Relaxed structures from a DFT study of Ge on Ga's site at the threading mixed (a+c) dislocation in GaN (P63mc)

They can include metastable forms and reference structures, such as a clean host or a free molecule. Learned potentials proposed many of the starting structures, and made any amorphous part.

The defect in the dipole's cell (Ga335GeN336, charge -1), relaxed in r2SCAN:
672
Lattice="19.2073 -19.3712 2.4399 18.9034 19.3712 -3.2153 0 0 10.3674" pbc="T T T"
N 13.741 12.057 -2.021
N 21.722 9.216 -1.761
N 16.98 11.989 -1.797
N 23.353 11.997 -1.775
N 20.192 11.983 -1.719
N 15.505 14.836 -1.679
N 18.761 14.765 -1.593
N 21.946 14.763 -1.601
Ga 28.043 7.453 -1.522
Ga 13.692 10.157 -1.471
Ga 26.457 10.166 -1.372
N 20.642 17.538 -1.391
N 17.458 17.568 -1.383
Ga 15.305 7.287 -1.344
Ga 26.615 4.721 -1.156
Ga 24.915 7.428 -1.21
Ga 16.91 10.114 -1.221
Ga 23.309 10.16 -1.168
Ga 15.364 12.938 -1.202
Ga 24.95 12.918 -1.171
Ga 18.553 7.348 -1.121
Ga 21.76 7.39 -1.082
Ga 20.128 10.132 -1.119
Ga 18.596 12.895 -1.067
Ga 21.792 12.908 -1.057
Ga 23.502 4.653 -0.96
Ga 20.329 4.613 -0.92
Ga 17.179 15.692 -0.917
Ga 20.384 15.673 -0.891
Ga 25.436 1.924 -0.751
Ga 28.59 2.087 -0.846
Ga 22.283 1.87 -0.668
Ga 19.087 18.448 -0.67
Ga 35.337 0.958 -0.606
Ga 32.191 1.227 -0.638
Ga 19.126 1.826 -0.641
N 32.579 4.79 -0.39
N 7.084 4.65 -0.265
Ga 12.845 0.541 -0.125
Ga 34.164 3.766 -0.12
N 10.359 4.581 -0.092
Ga 29.37 -3.498 -0.006
Ga 9.883 0.846 0.042
N 8.868 7.411 -0.044
Ga 3.575 0.924 0.074
Ga 6.737 0.918 0.057
N 10.538 10.232 0.143
N 31.304 -4.389 0.231
N 29.546 4.82 0.236
Ga 16.78 -3.798 0.302
Ga 5.449 3.704 0.278
Ga 8.657 3.673 0.347
N 12.126 7.322 0.257
N 13.736 4.4 0.436
N 27.98 7.481 0.418
Ga 7.216 6.484 0.465
N 13.746 10.16 0.49
Ga 11.93 3.58 0.577
N 15.338 7.27 0.625
N 26.412 10.189 0.572
N 12.203 -4.771 0.724
Ga 31.185 4.112 0.676
Ga 10.43 6.424 0.664
N 24.89 7.427 0.735
N 16.934 10.115 0.742
Ga 15.397 -6.589 0.824
N 26.584 4.706 0.784
N 18.57 7.327 0.841
N 20.127 10.134 0.837
N 23.287 10.171 0.782
N 15.411 12.963 0.759
N 24.907 12.951 0.777
N 10.648 -7.436 0.882
Ga 31.285 -6.268 0.886
N 17.121 4.5 0.931
Ga 29.607 6.619 0.867
N 21.759 7.379 0.871
Ga 12.092 9.215 0.917
N 18.599 12.915 0.89
N 21.769 12.931 0.895
N 20.351 4.583 1.039
N 23.507 4.636 0.989
N 17.19 15.73 1.031
N 33.458 -1.68 1.067
N 28.642 2.037 1.105
Ga 13.678 6.291 1.053
Ga 28.023 9.28 1.055
N 20.361 15.709 1.061
N 7.56 -7.384 1.241
Ga 13.844 -4.058 1.181
N 25.457 1.906 1.204
Ga 15.293 9.164 1.24
Ga 13.715 12.055 1.176
Ga 12.28 -6.583 1.331
N 9.232 -4.664 1.273
N 32.216 1.305 1.308
N 15.994 1.644 1.345
N 19.148 1.783 1.317
N 22.306 1.844 1.288
Ga 26.501 6.544 1.297
Ga 24.885 9.254 1.342
N 19.059 18.494 1.283
Ga 33.105 -3.565 1.415
N 30.232 -0.527 1.377
N 35.351 1.012 1.354
Ga 28.189 3.861 1.367
Ga 16.958 6.393 1.422
Ga 18.523 9.195 1.438
Ga 16.959 11.975 1.426
Ga 10.698 -9.239 1.493
N 6.174 -4.605 1.512
N 27.303 -0.773 1.49
Ga 23.369 6.488 1.51
Ga 21.726 9.227 1.469
Ga 20.178 11.975 1.509
Ga 23.355 11.994 1.459
Ga 15.511 14.798 1.537
N 11.199 -1.983 1.566
N 21.047 -0.957 1.622
N 24.196 -0.903 1.555
Ga 15.576 3.52 1.578
Ga 25.12 3.756 1.645
Ga 20.191 6.45 1.553
Ga 18.746 14.745 1.626
Ga 21.931 14.749 1.627
N 8.062 -1.846 1.696
N 14.751 -1.364 1.696
N 17.88 -1.053 1.704
Ga 18.797 3.653 1.735
Ga 21.984 3.704 1.746
Ga 9.172 -6.503 1.783
N 26.099 -3.655 1.847
N 29.05 -3.295 1.808
N 4.905 -1.828 1.783
Ga 35.129 -0.873 1.798
N 12.824 0.572 1.805
N 34.134 3.844 1.814
Ga 17.445 17.53 1.841
Ga 20.619 17.515 1.835
Ga 10.835 -3.821 1.852
N 22.966 -3.703 1.883
Ga 32.064 -0.607 1.892
Ga 27.113 1.104 1.913
N 19.839 -3.747 1.989
N 3.599 0.946 2.029
N 6.76 0.944 2.011
N 9.895 0.886 1.994
Ga 20.784 0.915 2.046
Ga 23.94 0.965 1.99
Ga 30.368 1.56 2.004
N 23.072 -14.72 2.135
N 24.803 -6.459 2.124
Ga 7.776 -3.705 2.146
Ga 17.651 0.835 2.089
Ga 33.835 1.987 2.128
N 19.9 -14.725 2.201
N 23.266 -9.227 2.244
N 21.61 -6.49 2.159
N 16.754 -3.881 2.238
Ge 28.909 -1.563 2.173
Ga 14.646 0.581 2.245
N 5.472 3.725 2.236
N 21.629 -11.982 2.269
N 24.831 -11.96 2.256
N 20.089 -9.252 2.347
N 26.494 -9.183 2.311
N 28.066 -6.366 2.262
Ga 4.647 -3.688 2.279
Ga 22.679 -1.834 2.324
Ga 25.815 -1.786 2.266
N 8.686 3.703 2.31
N 16.78 -14.667 2.387
N 18.473 -11.975 2.429
N 18.466 -6.541 2.354
Ga 19.53 -1.881 2.41
Ga 12.872 -1.395 2.404
Ga 9.706 -0.999 2.394
N 7.237 6.497 2.425
Ga 16.377 -2.035 2.52
Ga 3.355 -0.92 2.518
Ga 6.526 -0.925 2.469
N 11.957 3.599 2.532
N 31.053 3.753 2.484
Ga 19.613 -18.453 2.553
N 16.937 -9.26 2.61
Ga 21.453 -4.623 2.65
Ga 24.594 -4.58 2.592
Ga 27.794 -4.454 2.623
N 10.463 6.432 2.631
Ga 21.479 -15.682 2.738
N 15.339 -11.937 2.745
Ga 11.559 1.704 2.723
Ga 8.385 1.824 2.74
Ga 5.215 1.857 2.729
Ga 18.336 -15.684 2.848
Ga 23.234 -7.369 2.813
N 15.338 -6.561 2.763
Ga 18.369 -4.686 2.837
Ga 2.046 1.847 2.755
N 29.548 6.542 2.805
Ga 20.064 -12.922 2.943
Ga 23.228 -12.9 2.857
Ga 21.698 -10.153 2.928
Ga 24.883 -10.109 2.903
Ga 20.083 -7.413 2.93
Ga 26.459 -7.296 2.862
N 31.408 -6.259 2.855
Ga 32.667 4.664 2.859
N 12.128 9.184 2.89
N 13.79 -9.24 3.004
N 13.724 -3.777 2.999
Ga 7.102 4.625 2.955
N 13.739 6.288 3.031
N 27.977 9.247 2.995
Ga 18.552 -10.168 3.11
Ga 28.097 -10.085 3.051
Ga 10.359 4.538 3.119
N 13.83 11.933 3.144
Ga 16.938 -12.895 3.175
N 12.21 -11.891 3.189
Ga 16.966 -7.444 3.223
Ga 29.739 -7.214 3.188
N 26.449 6.498 3.24
Ga 8.856 7.397 3.169
N 15.354 9.12 3.21
N 12.218 -6.526 3.271
Ga 15.311 -4.723 3.32
N 28.091 3.759 3.307
N 24.861 9.236 3.288
Ga 10.506 10.223 3.341
Ga 15.416 -10.146 3.441
N 10.642 -9.204 3.435
N 33.184 -3.523 3.365
N 16.995 6.361 3.388
N 18.55 9.181 3.398
N 21.726 9.214 3.422
N 17.011 11.968 3.39
N 23.359 11.994 3.409
N 15.535 3.517 3.524
Ga 29.695 4.746 3.49
N 20.187 6.424 3.51
N 23.339 6.457 3.46
Ga 12.08 7.297 3.464
N 20.206 11.976 3.465
N 15.713 14.816 3.492
Ga 13.837 -12.8 3.587
N 25.054 3.707 3.591
N 18.831 14.758 3.584
N 21.971 14.761 3.58
Ga 13.842 -7.446 3.665
N 9.112 -6.46 3.726
N 35.118 -0.82 3.749
N 18.764 3.617 3.694
N 21.937 3.662 3.7
Ga 13.765 4.417 3.668
Ga 28.045 7.451 3.663
Ga 13.729 10.094 3.699
N 10.739 -3.737 3.787
N 32.082 -0.586 3.82
Ga 15.316 7.264 3.838
Ga 26.459 10.165 3.812
N 20.657 17.54 3.792
N 17.491 17.572 3.803
Ga 12.271 -10.106 3.862
N 23.873 0.915 3.945
N 27.034 1.043 3.865
N 30.292 1.381 3.929
Ga 12.353 -4.726 3.97
Ga 31.461 -4.34 3.991
N 28.847 -1.56 4.042
N 17.602 0.79 4.039
N 20.727 0.865 3.999
Ga 26.614 4.724 4.029
Ga 24.916 7.428 3.974
Ga 16.921 10.101 3.96
Ga 23.312 10.159 4.016
Ga 15.392 12.936 3.951
Ga 24.955 12.918 4.012
Ga 10.715 -7.415 4.127
N 7.712 -3.655 4.091
N 33.84 2.077 4.079
Ga 17.085 4.546 4.146
Ga 18.558 7.342 4.063
Ga 21.761 7.389 4.102
Ga 20.133 10.128 4.064
Ga 18.613 12.892 4.109
Ga 21.8 12.907 4.124
N 4.601 -3.647 4.229
N 25.763 -1.823 4.219
N 14.607 0.55 4.178
Ga 23.498 4.658 4.224
N 22.616 -1.886 4.278
Ga 33.471 -1.752 4.287
N 12.818 -1.324 4.34
Ga 28.575 2.094 4.344
Ga 20.329 4.612 4.264
Ga 17.271 15.687 4.262
Ga 20.419 15.672 4.291
N 19.472 -1.939 4.364
N 6.472 -0.878 4.424
N 9.649 -0.947 4.353
Ga 25.416 1.945 4.439
N 19.633 -18.424 4.509
Ga 7.586 -7.383 4.482
Ga 9.262 -4.69 4.517
N 24.558 -4.619 4.548
N 16.371 -2.116 4.47
N 3.311 -0.877 4.471
Ga 19.123 1.824 4.543
Ga 22.275 1.873 4.517
Ga 19.105 18.453 4.513
N 21.395 -4.669 4.6
N 27.743 -4.544 4.567
Ga 30.29 -0.509 4.608
Ga 35.339 0.962 4.58
Ga 32.204 1.241 4.573
Ga 15.974 1.718 4.568
N 21.495 -15.661 4.692
Ga 6.169 -4.62 4.748
Ga 27.253 -0.734 4.728
N 11.498 1.787 4.681
N 2.002 1.889 4.708
N 5.174 1.896 4.684
N 8.347 1.872 4.696
N 18.34 -15.652 4.798
N 23.235 -12.888 4.811
N 23.207 -7.39 4.767
N 26.452 -7.335 4.826
N 18.286 -4.748 4.781
Ga 11.148 -2.071 4.8
Ga 24.167 -0.877 4.789
N 32.558 4.768 4.795
N 20.054 -12.907 4.892
N 21.68 -10.154 4.879
N 24.884 -10.116 4.862
N 20.032 -7.437 4.878
Ga 8.032 -1.879 4.923
Ga 14.724 -1.283 4.934
Ga 17.861 -0.993 4.927
Ga 21.025 -0.922 4.851
N 7.083 4.648 4.917
N 28.121 -10.099 5.018
Ga 29.371 -3.506 4.968
Ga 4.879 -1.849 5.011
N 16.906 -12.875 5.117
N 18.513 -10.171 5.055
Ga 22.959 -3.675 5.117
Ga 26.13 -3.621 5.1
Ga 12.845 0.54 5.059
Ga 34.163 3.77 5.065
N 10.359 4.578 5.091
N 8.866 7.402 5.137
N 16.893 -7.479 5.166
N 29.774 -7.257 5.169
Ga 19.831 -3.71 5.224
Ga 9.882 0.846 5.226
Ga 6.736 0.918 5.24
Ga 18.088 -17.517 5.265
Ga 24.797 -6.422 5.343
N 15.19 -4.817 5.257
Ga 3.574 0.923 5.257
N 10.537 10.205 5.317
Ga 19.95 -14.761 5.435
Ga 23.107 -14.747 5.363
N 15.356 -10.17 5.382
Ga 21.614 -6.463 5.389
N 29.553 4.799 5.428
N 12.127 7.313 5.441
N 13.761 -12.858 5.527
Ga 21.66 -11.991 5.502
Ga 24.841 -11.967 5.48
Ga 23.276 -9.212 5.474
Ga 26.482 -9.172 5.532
Ga 28.043 -6.341 5.478
Ga 16.777 -3.799 5.487
Ga 5.448 3.703 5.461
Ga 8.657 3.671 5.531
Ga 16.849 -14.723 5.627
Ga 20.117 -9.243 5.583
N 13.765 -7.484 5.604
Ga 18.488 -6.514 5.595
N 13.738 4.394 5.621
Ga 7.214 6.48 5.648
N 27.983 7.474 5.602
Ga 18.523 -11.995 5.668
N 13.759 10.119 5.679
N 12.207 -10.139 5.801
N 32.002 -4.661 5.791
Ga 11.93 3.578 5.761
Ga 10.429 6.418 5.849
N 15.344 7.257 5.811
N 26.413 10.187 5.756
Ga 16.983 -9.274 5.852
N 12.203 -4.772 5.908
Ga 31.18 4.061 5.888
N 24.893 7.423 5.92
N 16.938 10.105 5.927
N 15.411 12.945 5.934
Ga 15.399 -11.984 5.988
Ga 15.396 -6.59 6.008
N 26.588 4.697 5.971
N 18.573 7.324 6.026
N 20.13 10.132 6.021
N 23.288 10.169 5.966
N 24.908 12.95 5.961
N 10.649 -7.437 6.066
Ga 31.451 -6.39 6.108
N 17.123 4.495 6.116
Ga 29.608 6.603 6.05
N 21.762 7.377 6.056
Ga 12.088 9.199 6.102
N 18.604 12.913 6.072
N 21.771 12.93 6.078
Ga 13.847 -9.274 6.248
N 33.518 -1.7 6.249
N 20.352 4.581 6.223
N 23.509 4.632 6.175
Ga 13.679 6.285 6.237
Ga 28.024 9.275 6.238
N 17.218 15.725 6.229
N 20.371 15.709 6.248
N 28.63 2.013 6.292
Ga 12.276 -11.936 6.433
N 7.563 -7.386 6.424
Ga 13.844 -4.058 6.366
N 25.459 1.897 6.396
Ga 15.304 9.142 6.43
Ga 13.763 11.966 6.385
Ga 12.281 -6.584 6.515
N 9.235 -4.665 6.456
N 30.284 -0.537 6.524
N 35.362 1.018 6.54
N 32.234 1.308 6.508
N 15.994 1.643 6.529
N 19.148 1.781 6.501
N 22.305 1.841 6.473
Ga 26.504 6.537 6.48
Ga 24.887 9.252 6.526
N 19.063 18.495 6.468
Ga 33.325 -3.624 6.584
Ga 28.189 3.838 6.558
Ga 16.962 6.387 6.608
Ga 18.527 9.191 6.622
Ga 16.969 11.965 6.601
Ga 23.356 11.993 6.643
Ga 10.699 -9.24 6.678
N 6.183 -4.606 6.695
N 11.2 -1.983 6.75
N 24.192 -0.91 6.743
N 27.302 -0.802 6.667
Ga 20.193 6.448 6.737
Ga 23.371 6.485 6.694
Ga 21.728 9.225 6.653
Ga 20.182 11.972 6.691
Ga 15.58 14.773 6.724
N 21.046 -0.96 6.807
Ga 15.575 3.518 6.761
Ga 25.123 3.747 6.832
Ga 18.766 14.738 6.816
Ga 21.937 14.747 6.813
N 29.266 -3.488 6.912
N 8.066 -1.846 6.879
N 14.75 -1.365 6.88
N 17.879 -1.054 6.888
Ga 18.798 3.651 6.92
Ga 21.985 3.702 6.931
Ga 9.174 -6.503 6.967
Ga 10.837 -3.821 7.036
N 4.913 -1.827 6.967
Ga 35.154 -0.872 6.975
Ga 32.098 -0.649 7.049
N 12.824 0.573 6.989
N 34.139 3.853 6.999
Ga 17.453 17.533 7.026
Ga 20.622 17.516 7.02
N 22.975 -3.707 7.071
N 26.135 -3.66 7.053
Ga 27.119 1.055 7.101
Ga 30.334 1.41 7.148
N 18.048 -17.462 7.218
N 19.841 -3.749 7.174
N 3.603 0.948 7.213
N 6.762 0.945 7.195
N 9.896 0.887 7.178
Ga 20.784 0.913 7.231
Ga 23.941 0.958 7.174
N 23.071 -14.722 7.318
N 21.61 -6.491 7.341
N 24.803 -6.463 7.303
Ga 7.782 -3.705 7.33
Ga 28.979 -1.691 7.326
Ga 17.651 0.834 7.273
Ga 33.842 1.995 7.316
N 19.899 -14.724 7.384
N 24.829 -11.964 7.439
N 23.265 -9.228 7.428
N 28.065 -6.411 7.446
N 16.754 -3.882 7.423
Ga 25.839 -1.784 7.449
Ga 14.646 0.581 7.429
N 5.474 3.725 7.419
N 21.628 -11.982 7.452
N 20.088 -9.252 7.53
N 26.489 -9.194 7.495
N 18.464 -6.542 7.538
Ga 4.661 -3.687 7.463
Ga 22.682 -1.837 7.51
N 8.687 3.705 7.494
N 16.778 -14.666 7.57
N 18.471 -11.975 7.613
Ga 19.53 -1.883 7.594
Ga 12.872 -1.394 7.588
Ga 9.708 -0.998 7.578
N 7.236 6.496 7.609
Ga 19.613 -18.453 7.736
Ga 16.377 -2.036 7.704
Ga 3.364 -0.918 7.701
Ga 6.531 -0.924 7.653
N 11.958 3.601 7.717
N 31.069 3.776 7.705
N 16.934 -9.263 7.794
Ga 21.459 -4.625 7.834
Ga 24.615 -4.582 7.774
Ga 27.89 -4.469 7.763
N 10.464 6.437 7.816
Ga 21.478 -15.683 7.921
N 15.333 -11.944 7.93
N 15.337 -6.563 7.946
Ga 11.56 1.706 7.908
Ga 2.05 1.849 7.939
Ga 8.387 1.826 7.924
Ga 5.217 1.858 7.913
Ga 18.335 -15.683 8.032
Ga 23.226 -12.902 8.04
Ga 23.233 -7.369 7.994
Ga 26.449 -7.307 8.041
Ga 18.37 -4.687 8.021
Ga 32.676 4.686 8.041
N 29.545 6.55 7.987
Ga 20.062 -12.922 8.126
Ga 21.697 -10.153 8.111
Ga 24.879 -10.115 8.087
Ga 20.083 -7.414 8.114
N 31.416 -6.421 8.072
Ga 7.102 4.625 8.139
N 12.12 9.202 8.075
Ga 28.09 -10.1 8.231
N 13.788 -9.243 8.188
N 13.724 -3.779 8.184
N 13.736 6.298 8.215
N 27.974 9.249 8.178
Ga 18.551 -10.169 8.294
Ga 10.36 4.541 8.304
Ga 16.937 -12.895 8.359
N 12.205 -11.897 8.373
Ga 16.965 -7.446 8.407
Ga 29.684 -7.276 8.373
N 26.449 6.495 8.424
Ga 8.853 7.397 8.355
N 15.324 9.162 8.399
N 12.217 -6.527 8.454
Ga 15.311 -4.725 8.504
N 33.285 -3.546 8.545
N 28.095 3.75 8.496
N 24.859 9.236 8.472
Ga 10.492 10.218 8.537
Ga 15.413 -10.151 8.624
N 10.642 -9.206 8.619
N 16.985 6.375 8.573
N 23.339 6.454 8.644
N 18.54 9.191 8.582
N 15.534 3.521 8.707
Ga 29.694 4.753 8.665
N 20.184 6.427 8.694
Ga 12.081 7.308 8.651
Ga 13.828 -12.815 8.768
Ga 13.841 -7.448 8.848
Ga 31.723 -4.636 8.759
N 25.061 3.695 8.778
N 9.113 -6.461 8.91
N 35.12 -0.828 8.933
N 18.762 3.621 8.878
N 21.939 3.661 8.884
Ga 13.766 4.424 8.853
Ga 12.269 -10.111 9.046
N 10.739 -3.737 8.971
N 32.085 -0.616 8.995
N 23.884 0.908 9.129
N 27.068 0.998 9.061
N 30.28 1.329 9.091
Ga 12.352 -4.727 9.154
N 17.605 0.791 9.222
N 20.732 0.864 9.184
Ga 10.714 -7.417 9.31
N 7.713 -3.655 9.275
N 28.941 -1.744 9.307
N 33.835 2.073 9.267
Ga 17.081 4.553 9.329
N 4.605 -3.647 9.414
N 25.794 -1.834 9.412
N 14.608 0.551 9.362
N 19.478 -1.938 9.548
N 22.631 -1.887 9.465
Ga 33.48 -1.759 9.477
N 12.819 -1.324 9.524
N 9.649 -0.946 9.537
N 6.473 -0.878 9.608
N 19.641 -18.419 9.693
Ga 7.587 -7.385 9.666
Ga 9.263 -4.69 9.701
N 24.587 -4.623 9.729
N 27.854 -4.565 9.745
N 16.374 -2.115 9.654
N 3.314 -0.877 9.655
N 21.407 -4.668 9.784
Ga 30.29 -0.542 9.783
Ga 15.976 1.72 9.751
N 21.498 -15.659 9.875
N 23.204 -7.389 9.95
Ga 6.171 -4.621 9.933
Ga 27.327 -0.798 9.886
N 11.498 1.788 9.865
N 2.003 1.89 9.893
N 5.174 1.897 9.868
N 8.348 1.873 9.88
N 18.344 -15.648 9.981
N 23.235 -12.888 9.995
N 24.881 -10.117 10.046
N 26.437 -7.338 10.008
N 18.291 -4.746 9.964
Ga 11.148 -2.07 9.984
Ga 21.034 -0.923 10.033
Ga 24.189 -0.883 9.969
N 20.056 -12.905 10.076
N 21.679 -10.153 10.062
N 20.033 -7.435 10.061
Ga 8.033 -1.879 10.107
Ga 14.726 -1.282 10.118
Ga 17.866 -0.992 10.11
N 18.514 -10.168 10.238
N 28.114 -10.103 10.199
Ga 4.881 -1.849 10.196
N 16.909 -12.87 10.301
N 16.894 -7.476 10.349
N 29.719 -7.281 10.346
Ga 22.976 -3.676 10.297
Ga 26.174 -3.637 10.262
Ga 18.094 -17.514 10.448
N 15.191 -4.816 10.441
Ga 19.838 -3.71 10.406
Ga 23.108 -14.746 10.547
Ga 24.791 -6.425 10.532
Ga 19.953 -14.759 10.618
N 15.359 -10.163 10.564
Ga 21.613 -6.462 10.574
N 13.767 -12.841 10.707
Ga 21.661 -11.99 10.685
Ga 24.841 -11.967 10.665
Ga 23.274 -9.211 10.658
Ga 26.477 -9.175 10.716
Ga 28.02 -6.359 10.664
Ga 16.855 -14.718 10.811
Ga 20.117 -9.241 10.767
N 13.765 -7.482 10.788
Ga 18.489 -6.512 10.778
Ga 18.526 -11.993 10.852
N 12.207 -10.136 10.985
Ga 16.985 -9.27 11.035
Ga 15.404 -11.976 11.17
Ga 13.847 -9.272 11.432
Ga 12.276 -11.934 11.615
N 18.047 -17.464 12.403
